Relaxed surfaces of HoB12 (Fm-3m)

Miller indices refer to the conventional cell with roughly a = 7.5 Å. A slab's termination, or an adsorbate's site, needn't be the most stable one. Unless it was free, the lattice is the bulk crystal's, which may come from another functional.

A (110) slab (96 B and 8 Ho atoms), relaxed in r2SCAN:
104
Lattice="5.2855 0 0 0 14.9496 0 0 0 25.9109" pbc="T T F"
B 0.141 3.774 7.718
B 0.141 11.175 7.718
Ho 5.277 7.475 7.78
B 2.788 7.475 8.466
B 0.801 2.552 8.599
B 4.338 2.882 8.649
B 0.828 4.977 8.641
B 0.828 9.972 8.641
B 4.338 12.067 8.649
B 0.801 12.398 8.599
B 4.355 4.706 8.673
B 4.355 10.244 8.673
B 2.883 0 8.87
B 1.733 1.324 9.266
B 3.517 1.497 9.292
B 3.51 6.095 9.333
B 1.755 6.219 9.314
B 1.755 8.731 9.314
B 3.51 8.854 9.333
B 3.517 13.453 9.292
B 1.733 13.626 9.266
B 0.133 3.776 9.655
B 0.133 11.174 9.655
B 4.363 0 9.91
B 0.814 0 10.002
B 4.385 7.475 10.141
B 0.828 7.475 10.185
Ho 2.623 3.804 10.418
Ho 2.623 11.145 10.418
B 3.524 1.246 11.123
B 3.524 13.703 11.123
B 1.674 1.138 11.151
B 3.546 6.229 11.173
B 1.731 6.264 11.183
B 1.731 8.686 11.183
B 3.546 8.72 11.173
B 1.674 13.811 11.151
B 0.063 3.744 11.311
B 0.063 11.206 11.311
B 2.69 0 12.031
B 4.38 2.436 12.041
B 4.38 12.514 12.041
B 0.887 2.376 12.068
B 0.906 5.081 12.102
B 4.391 5.053 12.076
B 2.653 7.475 12.109
B 0.906 9.869 12.102
B 4.391 9.896 12.076
B 0.887 12.573 12.068
B 1.762 3.73 12.942
Ho 0.007 7.475 12.875
B 1.762 11.22 12.942
Ho 5.279 0 13.036
B 3.524 3.745 12.969
B 3.524 11.204 12.969
B 2.633 0 13.802
B 0.895 2.422 13.835
B 4.38 2.394 13.809
B 4.398 5.098 13.843
B 4.398 9.851 13.843
B 0.895 12.528 13.835
B 4.38 12.556 13.809
B 0.905 5.039 13.869
B 2.595 7.475 13.88
B 0.905 9.911 13.869
B 5.223 3.731 14.6
B 5.223 11.218 14.6
B 1.74 1.245 14.738
B 3.555 1.211 14.728
B 1.74 13.704 14.738
B 3.555 13.739 14.728
B 1.762 6.228 14.788
B 3.611 6.336 14.76
B 3.611 8.613 14.76
B 1.762 8.721 14.788
Ho 2.663 3.671 15.493
Ho 2.663 11.279 15.493
B 4.457 0 15.726
B 0.9 0 15.77
B 4.472 7.475 15.909
B 0.923 7.475 16.001
B 5.153 3.699 16.256
B 5.153 11.25 16.256
B 3.53 1.256 16.597
B 1.776 1.379 16.578
B 1.768 5.978 16.619
B 3.552 6.151 16.645
B 3.552 8.798 16.645
B 1.768 8.972 16.619
B 1.776 13.57 16.578
B 3.53 13.694 16.597
B 2.402 7.475 17.041
B 0.93 2.769 17.238
B 0.93 12.181 17.238
B 4.458 2.497 17.27
B 0.947 4.593 17.262
B 4.484 4.923 17.312
B 4.484 10.027 17.312
B 0.947 10.357 17.262
B 4.458 12.452 17.27
B 2.497 0 17.445
Ho 0.009 0 18.131
B 5.145 3.7 18.193
B 5.145 11.249 18.193

A (110) slab (48 B and 4 Ho atoms), relaxed in r2SCAN with the first 18 atoms held:
52
Lattice="5.2855 0 0 0 7.4748 0 0 0 25.0543" pbc="T T F"
B 1.75 1.263 11.206
B 3.536 1.263 11.206
B 0 3.737 11.242
B 1.75 6.212 11.206
B 3.536 6.212 11.206
B 0.857 0 12.099
B 4.429 0 12.099
Ho 2.643 3.737 12.099
B 1.75 1.263 12.992
B 3.536 1.263 12.992
B 0 3.737 12.955
B 1.75 6.212 12.992
B 3.536 6.212 12.992
B 0.893 2.474 13.848
B 4.392 2.474 13.848
B 0.893 5 13.848
B 4.392 5 13.848
B 2.643 0 13.885
B 3.605 0.88 7.765
B 3.605 6.595 7.765
B 2.06 1.449 7.902
B 2.06 6.026 7.902
B 4.957 3.737 8.06
B 0.966 2.589 8.422
B 0.966 4.886 8.422
B 4.42 2.243 8.522
B 4.42 5.232 8.522
B 2.438 0 8.721
B 3.595 3.737 9.213
B 1.881 3.737 9.371
Ho 0.044 0 9.494
B 0.938 2.502 10.315
B 4.431 2.465 10.343
B 0.938 4.973 10.315
B 4.431 5.01 10.343
B 2.6 0 10.384
Ho 0.02 0 14.607
B 1.867 3.737 14.698
B 3.589 3.737 14.832
B 2.423 0 15.623
B 4.483 2.362 15.611
B 4.483 5.113 15.611
B 0.976 2.672 15.742
B 0.976 4.803 15.742
B 3.568 1.088 16.463
B 5.056 3.737 16.495
B 3.568 6.387 16.463
B 1.911 1.403 16.57
B 1.911 6.072 16.57
B 1.067 0 17.01
B 4.733 0 17.101
Ho 2.752 3.737 17.297

A (100) slab (72 B and 6 Ho atoms), relaxed in r2SCAN with the first 26 atoms held:
78
Lattice="7.4748 0 0 0 7.4748 0 0 0 25.2893" pbc="T T F"
B 1.263 0 11.407
B 6.212 0 11.407
B 0 1.263 11.407
B 3.737 2.474 11.407
B 2.474 3.737 11.407
B 5 3.737 11.407
B 3.737 5 11.407
B 0 6.212 11.407
B 2.474 0 12.619
B 5 0 12.619
B 3.737 1.263 12.619
B 0 2.474 12.619
B 1.263 3.737 12.619
B 6.212 3.737 12.619
B 0 5 12.619
B 3.737 6.212 12.619
Ho 0 0 13.882
B 2.474 1.263 13.882
B 5 1.263 13.882
B 1.263 2.474 13.882
B 6.212 2.474 13.882
Ho 3.737 3.737 13.882
B 1.263 5 13.882
B 6.212 5 13.882
B 2.474 6.212 13.882
B 5 6.212 13.882
B 2.896 0 7.831
B 4.579 0 7.831
B 0.839 3.737 7.841
B 6.636 3.737 7.841
B 3.737 1.398 7.859
B 0 2.339 7.874
B 0 5.135 7.874
B 3.737 6.077 7.859
B 0 0.954 8.715
B 3.737 2.784 8.71
B 3.737 4.691 8.71
B 0 6.521 8.715
B 1.457 0 8.865
B 6.018 0 8.865
B 2.283 3.737 8.871
B 5.192 3.737 8.871
B 1.256 1.256 10.116
B 6.219 1.256 10.116
B 2.49 2.476 10.117
B 4.985 2.476 10.117
B 2.49 4.999 10.117
B 4.985 4.999 10.117
B 1.256 6.219 10.116
B 6.219 6.219 10.116
Ho 3.737 0 10.334
Ho 0 3.737 10.342
B 2.433 0 15.139
B 5.042 0 15.139
B 3.737 1.209 15.126
B 1.242 3.737 15.147
B 6.232 3.737 15.147
B 3.737 6.266 15.126
B 0 2.46 15.16
B 0 5.015 15.16
B 3.737 2.431 16.256
B 2.477 3.737 16.295
B 4.998 3.737 16.295
B 3.737 5.044 16.256
B 1.351 0 16.54
B 6.124 0 16.54
B 0 1.381 16.559
B 0 6.094 16.559
B 1.524 1.508 17.363
B 5.95 1.508 17.363
B 1.524 5.967 17.363
B 5.95 5.967 17.363
Ho 3.737 0 17.464
Ho 0 3.737 17.494
B 2.745 2.645 17.643
B 4.73 2.645 17.643
B 2.745 4.83 17.643
B 4.73 4.83 17.643

A (311) slab (60 B and 5 Ho atoms), relaxed in r2SCAN with the first 21 atoms held:
65
Lattice="5.2855 0 0 -2.6427 8.765 0 0 0 25.8781" pbc="T T F"
Ho 0 0 11.051
B 2.643 0.775 11.416
B 1.75 3.737 11.416
B 3.536 3.737 11.416
B -0.893 6.644 11.447
B 0.893 6.644 11.447
B 0.857 2.39 12.177
B 4.429 2.39 12.177
B 1.75 1.044 12.939
B 3.536 1.044 12.939
B 2.643 4.006 12.939
B -1.75 6.902 12.908
B 1.75 6.902 12.908
Ho 0 4.781 13.304
B 1.75 2.66 13.701
B 3.536 2.66 13.701
B 2.643 5.556 13.67
B -1.75 8.518 13.67
B 1.75 8.518 13.67
B -0.857 7.171 14.431
B 0.857 7.171 14.431
B 3.665 1.857 7.858
B 2.046 1.514 8.051
B 4.352 0.211 8.283
B -0.366 3.074 8.382
B 0.742 0.362 8.471
B 1.003 5.886 8.522
B -0.519 6.419 8.606
Ho 2.572 3.987 8.845
B 0.77 7.62 8.893
B 0.898 2.098 9.144
B -0.18 4.711 9.073
B -0.975 7.872 9.208
B 4.531 1.69 9.323
B -1.766 6.365 9.897
B 1.826 6.406 9.942
B 0.878 5.022 10.594
B 3.598 2.059 10.707
B 1.809 2.175 10.652
B -0.918 5.021 10.692
B 0.031 8.002 10.672
B 5.255 0.023 15.178
B 0.889 2.862 15.201
B 4.394 2.951 15.158
B 1.706 5.785 15.17
B 3.471 5.892 15.239
Ho 2.63 0.802 15.467
B -0.054 1.543 15.927
B 0.828 4.514 15.942
B -0.972 4.57 15.924
B 1.847 7.357 15.95
B -1.687 7.555 15.939
B 1.795 3.17 16.693
B 3.482 3.225 16.713
B 4.173 1.686 17.389
B 1.002 7.56 17.434
B -0.729 7.893 17.403
B -0.147 4.764 17.5
B 0.648 1.936 17.71
Ho 2.559 5.587 17.727
B -0.097 6.4 17.863
B 3.233 0.298 17.985
B -0.575 3.126 18.057
B 1.68 0.724 18.154
B 0.963 3.604 18.153

A (111) slab (36 B and 3 Ho atoms), relaxed in r2SCAN with the first 13 atoms held:
39
Lattice="5.2855 0 0 -2.6427 4.5774 0 0 0 26.8284" pbc="T T F"
B -0.893 2.536 11.986
B 0.893 2.536 11.986
B 0 4.083 11.986
Ho 0 0 12.685
B 2.643 0.495 13.385
B 1.75 2.041 13.385
B 3.536 2.041 13.385
B -0.857 1.526 14.843
B 0.857 1.526 14.843
B -1.75 3.073 14.843
B 1.75 3.073 14.843
B -0.893 4.556 14.843
B 0.893 4.556 14.843
B 0 0.922 7.858
B -1.844 4.116 7.858
B 1.844 4.116 7.858
Ho 2.643 1.526 8.357
B 0 2.047 9.071
B -0.87 3.554 9.071
B 0.87 3.554 9.071
B 1.757 0.022 10.52
B 3.528 0.022 10.52
B 0.898 1.511 10.52
B 4.388 1.511 10.52
B 1.783 3.045 10.52
B 3.502 3.045 10.52
B 1.753 1.012 16.299
B 3.532 1.012 16.299
B 2.643 2.553 16.299
Ho 0 3.052 16.975
B 0.881 0.508 17.694
B 4.405 0.508 17.694
B 2.643 3.561 17.694
B -0.862 1.559 19.179
B 0.862 1.559 19.179
B -1.723 3.051 19.179
B 1.723 3.051 19.179
B -0.861 4.544 19.179
B 0.861 4.544 19.179

A (210) slab (84 B and 7 Ho atoms), relaxed in r2SCAN with the first 36 atoms held:
91
Lattice="7.4748 0 0 -3.7374 8.3571 0 0 0 27.0858" pbc="T T F"
B 2.474 2.801 11.601
B 5 2.801 11.601
B -1.263 5.579 11.578
B 1.263 5.579 11.578
B 0 8.334 11.601
B -1.263 3.885 12.142
B 1.263 3.885 12.142
B 0 6.709 12.142
B 2.474 1.107 12.165
B 5 1.107 12.165
B 3.737 2.236 12.73
Ho 3.737 5.014 12.707
B 3.737 7.792 12.684
B 1.263 0.565 13.249
B 6.212 0.565 13.249
B 0 3.32 13.272
B -1.263 6.144 13.272
B 1.263 6.144 13.272
B 0 1.694 13.814
B -1.263 4.449 13.837
B 1.263 4.449 13.837
B -2.474 7.227 13.814
B 2.474 7.227 13.814
Ho 3.737 0 14.379
B 3.737 2.778 14.356
B 0 5.579 14.402
B 1.263 1.13 14.943
B 6.212 1.13 14.943
B 2.474 3.908 14.92
B 5 3.908 14.92
B 3.737 6.663 14.943
B 2.474 2.213 15.485
B 5 2.213 15.485
B 3.737 5.037 15.485
B -2.474 7.792 15.508
B 2.474 7.792 15.508
Ho 3.737 3.256 7.821
B 3.737 5.796 8.003
B -0.929 4.502 8.341
B 0.929 4.502 8.341
B -2.9 7.179 8.315
B 2.9 7.179 8.315
B 0 1.901 8.441
B 1.357 2.849 8.743
B 6.118 2.849 8.743
B -2.237 5.535 8.732
B 2.237 5.535 8.732
B 0 0.191 8.803
B 3.737 1.077 9.329
Ho 0 6.719 9.405
B 0 3.666 9.505
B 2.545 2.248 9.842
B 4.93 2.248 9.842
B 3.737 4.988 9.805
B -2.462 7.849 9.934
B 2.462 7.849 9.934
B 2.496 0.557 10.445
B 4.979 0.557 10.445
B 3.737 3.392 10.453
B -2.46 6.137 10.477
B 2.46 6.137 10.477
B 0 4.397 11.043
Ho 0 1.643 11.068
B 3.737 7.249 11.055
B 0 0.632 16.012
Ho 0 3.347 15.99
B 0 6.217 16.007
B 3.737 1.568 16.54
B 2.387 4.441 16.591
B 5.087 4.441 16.591
B -1.33 7.197 16.671
B 1.33 7.197 16.671
B -1.136 5.462 17.143
B 1.136 5.462 17.143
B 3.737 0.025 17.259
B 2.724 2.721 17.312
B 4.75 2.721 17.312
B 0 1.402 17.532
B 3.737 4.126 17.535
Ho 3.737 6.662 17.691
B 1.44 2.16 18.254
B 6.035 2.16 18.254
B -1.532 7.903 18.382
B 1.532 7.903 18.382
B 0 4.758 18.456
B 0 2.959 18.648
B 0.892 0.584 18.731
B 6.583 0.584 18.731
B -0.838 6.208 18.756
B 0.838 6.208 18.756
B 0 7.613 18.89

A (331) slab (72 B and 6 Ho atoms), relaxed in r2SCAN:
78
Lattice="5.2855 0 0 2.6427 11.5194 0 0 0 25.6762" pbc="T T F"
B 2.843 0.576 7.776
B 5.674 4.375 7.978
B 4.326 5.233 8.248
B 3.38 2.047 8.287
B 1.68 1.591 8.474
B 5.773 5.914 8.461
B 4.285 3.45 8.61
Ho 5.307 8.527 8.659
B 0.91 3.075 8.819
B 4.379 11.405 8.912
B 6.132 11.111 8.954
B 1.596 4.729 9.235
B 2.754 8.707 9.337
B 3.259 4.72 9.351
B 2.822 1.014 9.629
B 4.401 6.175 9.825
B 7.062 10.081 9.898
B 3.536 10.202 9.875
B 6.185 6.34 10.023
Ho 5.269 1.142 10.396
B 3.56 7.602 10.435
B 6.057 3.678 10.505
B 4.287 3.868 10.529
B 1.798 7.696 10.518
B 4.426 9.071 11.023
B 5.352 5.209 11.085
B 6.14 9.088 11.075
B 2.718 1.42 11.224
B 1.703 2.818 11.663
B 3.495 2.918 11.695
B 3.55 10.511 11.688
B 7.03 10.492 11.728
Ho 2.617 5.472 12.026
B 1.75 0.349 12.273
B 3.544 0.33 12.331
B 3.552 8.064 12.264
B 7.031 8.091 12.297
B 4.41 1.831 12.817
B 5.271 5.644 12.78
B 0.876 1.807 12.859
B 2.657 9.513 12.896
B 1.741 3.308 13.345
B 3.535 3.289 13.403
B 4.376 7.093 13.412
B 6.183 7.067 13.379
Ho 5.311 9.685 13.65
B 6.183 4.666 13.948
B 1.79 0.72 13.981
B 3.582 0.819 14.013
B 4.378 4.646 13.988
B 2.567 2.218 14.452
B 1.788 6.069 14.601
B 2.577 9.948 14.591
B 3.502 6.086 14.653
B 3.641 11.289 15.147
B 6.13 7.461 15.158
B 4.368 7.555 15.241
B 7.156 11.48 15.171
Ho 5.302 2.496 15.281
B 7.029 8.817 15.653
B 4.392 4.955 15.801
B 6.152 5.076 15.778
B 3.528 8.982 15.851
B 2.463 2.624 16.047
B 5.174 6.451 16.34
B 4.669 10.437 16.325
B 6.332 10.428 16.441
B 1.796 4.046 16.722
B 3.549 3.752 16.764
B 4.375 0.563 16.857
Ho 2.621 6.63 17.018
B 1 0.187 17.066
B 3.606 2.046 17.202
B 2.155 9.243 17.215
B 1.905 1.591 17.39
B 3.603 9.924 17.428
B 7.539 10.783 17.698
B 2.443 3.062 17.9

A (211) slab (84 B and 7 Ho atoms), relaxed in r2SCAN with the first 36 atoms held:
91
Lattice="5.2855 0 0 0 12.9467 0 0 0 26.0205" pbc="T T F"
B 0.857 2.158 11.237
B 4.429 2.158 11.237
Ho 2.643 8.631 11.237
B 0.893 10.789 11.216
B 4.392 10.789 11.216
B 0.893 6.473 11.258
B 4.392 6.473 11.258
B 0 9.331 11.732
B 1.75 0.699 11.753
B 3.536 0.699 11.753
B 0.893 12.247 12.247
B 4.392 12.247 12.247
B 2.643 3.616 12.268
B 1.75 6.473 12.742
B 3.536 6.473 12.742
B 1.75 2.158 12.784
B 3.536 2.158 12.784
Ho 0 4.316 12.763
B 1.786 10.789 12.763
B 3.499 10.789 12.763
B 2.643 5.015 13.258
B 0.893 9.331 13.279
B 4.392 9.331 13.279
B 1.75 7.932 13.773
B 3.536 7.932 13.773
B 0 12.247 13.794
Ho 2.643 0 14.289
B 0.893 2.158 14.268
B 4.392 2.158 14.268
B 0.857 6.473 14.289
B 4.429 6.473 14.289
B 0.893 10.789 14.31
B 4.392 10.789 14.31
B 0 0.699 14.783
B 1.75 5.015 14.804
B 3.536 5.015 14.804
B 2.653 10.641 7.778
B 0.125 3.588 7.873
Ho 2.719 4.217 8.241
B 4.202 6.337 8.17
B 0.987 10.882 8.258
B 4.387 10.879 8.266
B 0.834 2.262 8.38
B 4.523 2.346 8.369
B 0.461 6.788 8.36
B 3.624 9.384 8.537
B 0.1 5.106 8.597
B 1.861 9.416 8.724
B 4.479 7.905 8.893
B 0.969 8.073 9.215
B 2.731 12.101 9.17
B 1.733 6.462 9.648
Ho 0.027 0.041 9.743
B 1.786 2.072 9.715
B 3.533 2.118 9.688
B 3.439 6.503 9.71
B 3.55 10.735 9.797
B 1.754 10.849 9.808
B 2.696 0.635 10.144
B 0.91 5.01 10.21
B 4.393 5.036 10.164
B 1.766 3.6 10.709
B 3.534 3.616 10.68
B 5.265 7.957 10.713
B 0.881 3.611 15.321
B 4.368 3.628 15.274
B 2.62 7.945 15.297
B 3.529 10.765 15.71
B 1.817 2.162 15.815
B 1.738 6.523 15.845
B 3.489 6.467 15.819
Ho 5.234 8.675 15.831
B 1.746 10.824 15.845
B 3.519 2.214 15.869
B 4.241 0.585 16.231
B 2.664 9.34 16.23
B 0.721 0.751 16.611
B 3.269 12.187 16.708
B 5.136 3.544 16.884
B 1.629 12.271 17.022
B 4.753 1.845 17.136
B 0.716 6.291 17.125
B 1.003 2.311 17.326
Ho 2.514 4.394 17.257
B 4.316 6.481 17.422
B 4.233 10.811 17.375
B 0.608 10.909 17.448
B 5.076 5.042 17.608
B 1.87 9.979 17.672
B 3.404 9.398 17.912
B 3.823 7.883 18.014
